Relaxed structures from a DFT study of these cases:
- In in place of one W atom in the top plane of the W(110) surface
- In in place of one W atom 2.2 Å below the W(110) surface
- In in place of one W atom 4.4 Å below the W(110) surface

They can include metastable forms, forms that only their symmetry keeps from distorting, and reference structures, such as a clean host or a free molecule. Many lattices were held, and may come from another functional. Learned potentials proposed many of the starting structures, and made any amorphous part.

A slab (1 In and 47 W atoms), relaxed in rev-vdW-DF2 with the first 16 atoms held:
48
Lattice="7.7703 0 0 -2.5901 7.3259 0 0 0 24.7" pbc="T T F"
W 0 0 5.5
W 2.59 0.916 5.5
W 5.18 1.831 5.5
W 0 2.747 5.5
W 2.59 3.663 5.5
W 5.18 4.579 5.5
W 0 5.494 5.5
W 2.59 6.41 5.5
W 3.885 0 7.743
W 6.475 0.916 7.743
W 1.295 1.831 7.743
W 3.885 2.747 7.743
W -1.295 3.663 7.743
W 1.295 4.579 7.743
W 3.885 5.494 7.743
W -1.295 6.41 7.743
W 0.001 -0.001 9.992
W 2.59 0.916 9.985
W 5.179 1.832 9.987
W 0 2.747 9.993
W 2.592 3.662 9.986
W 5.18 4.578 9.985
W -0.001 5.495 9.992
W 2.59 6.41 9.993
W 3.885 0.003 12.226
W 6.48 0.912 12.234
W 1.298 1.832 12.226
W 3.885 2.747 12.229
W 6.472 3.662 12.226
W 1.29 4.582 12.234
W 3.885 5.491 12.226
W -1.295 6.41 12.219
W 2.575 0.894 14.486
W 5.182 1.83 14.469
W 0 2.746 14.479
W 2.588 3.664 14.469
W 5.195 4.599 14.486
W -0.005 5.497 14.479
W 2.589 6.41 14.479
W -2.586 7.322 14.479
W 3.941 0.049 16.623
W 1.322 1.901 16.623
W 3.885 2.746 16.634
W 6.447 3.591 16.623
W 3.826 5.444 16.623
W 6.517 0.884 16.659
W 1.251 4.608 16.659
In -1.297 6.408 17.372

A slab (1 In and 47 W atoms), relaxed in rev-vdW-DF2 with the first 16 atoms held:
48
Lattice="7.7703 0 0 -2.5901 7.3259 0 0 0 24.7" pbc="T T F"
W 0 0 5.5
W 2.59 0.916 5.5
W 5.18 1.831 5.5
W 0 2.747 5.5
W 2.59 3.663 5.5
W 5.18 4.579 5.5
W 0 5.494 5.5
W 2.59 6.41 5.5
W 3.885 0 7.743
W 6.475 0.916 7.743
W 1.295 1.831 7.743
W 3.885 2.747 7.743
W -1.295 3.663 7.743
W 1.295 4.579 7.743
W 3.885 5.494 7.743
W -1.295 6.41 7.743
W 0.001 0.004 9.986
W 2.59 0.916 10.005
W 5.179 1.828 9.986
W 0.003 2.745 9.989
W 2.587 3.661 9.986
W 5.18 4.579 9.98
W 0.003 5.497 9.986
W 2.587 6.412 9.989
W 3.88 0.004 12.223
W 6.475 0.916 12.228
W 1.3 1.828 12.223
W 3.888 2.751 12.248
W -1.271 3.646 12.189
W 1.295 4.579 12.228
W 3.861 5.512 12.189
W -1.298 6.406 12.248
W 0.015 0.064 14.503
W 2.59 0.916 14.493
W 5.166 1.767 14.503
W -0.019 2.761 14.505
W 2.535 3.628 14.503
In 5.18 4.579 14.505
W 0.056 5.529 14.503
W 2.609 6.397 14.505
W 3.884 2.746 16.621
W -1.294 6.412 16.621
W 3.859 0.019 16.738
W 6.475 0.916 16.68
W 1.321 1.813 16.738
W -1.195 3.592 16.746
W 1.295 4.579 16.68
W 3.785 5.565 16.746

A slab (1 In and 47 W atoms), relaxed in rev-vdW-DF2 with the first 16 atoms held:
48
Lattice="7.7703 0 0 -2.5901 7.3259 0 0 0 24.7" pbc="T T F"
W 0 0 5.5
W 2.59 0.916 5.5
W 5.18 1.831 5.5
W 0 2.747 5.5
W 2.59 3.663 5.5
W 5.18 4.579 5.5
W 0 5.494 5.5
W 2.59 6.41 5.5
W 3.885 0 7.743
W 6.475 0.916 7.743
W 1.295 1.831 7.743
W 3.885 2.747 7.743
W -1.295 3.663 7.743
W 1.295 4.579 7.743
W 3.885 5.494 7.743
W -1.295 6.41 7.743
W 7.737 0.023 9.945
W 0.033 5.471 9.945
W 2.583 0.906 10.014
W 5.172 1.837 9.985
W 0 2.747 9.998
W 2.598 3.657 9.985
W 5.187 4.588 10.014
W 2.59 6.41 9.998
W 3.937 0.031 12.244
W 6.488 0.905 12.246
W 1.307 1.89 12.244
W 3.885 2.746 12.245
W 6.462 3.602 12.245
W 1.281 4.588 12.246
W 3.833 5.462 12.244
In -1.296 6.409 12.238
W 2.583 0.905 14.493
W 5.174 1.834 14.519
W -0.001 2.746 14.514
W 2.594 3.658 14.519
W 5.186 4.587 14.493
W 2.589 6.409 14.514
W 7.741 0.018 14.56
W 0.027 5.473 14.559
W 6.48 0.909 16.698
W 1.291 1.828 16.682
W 3.884 2.745 16.659
W -1.294 3.662 16.682
W 1.288 4.58 16.698
W 3.884 5.495 16.682
W -1.296 6.408 16.708
W 1.293 7.32 16.682
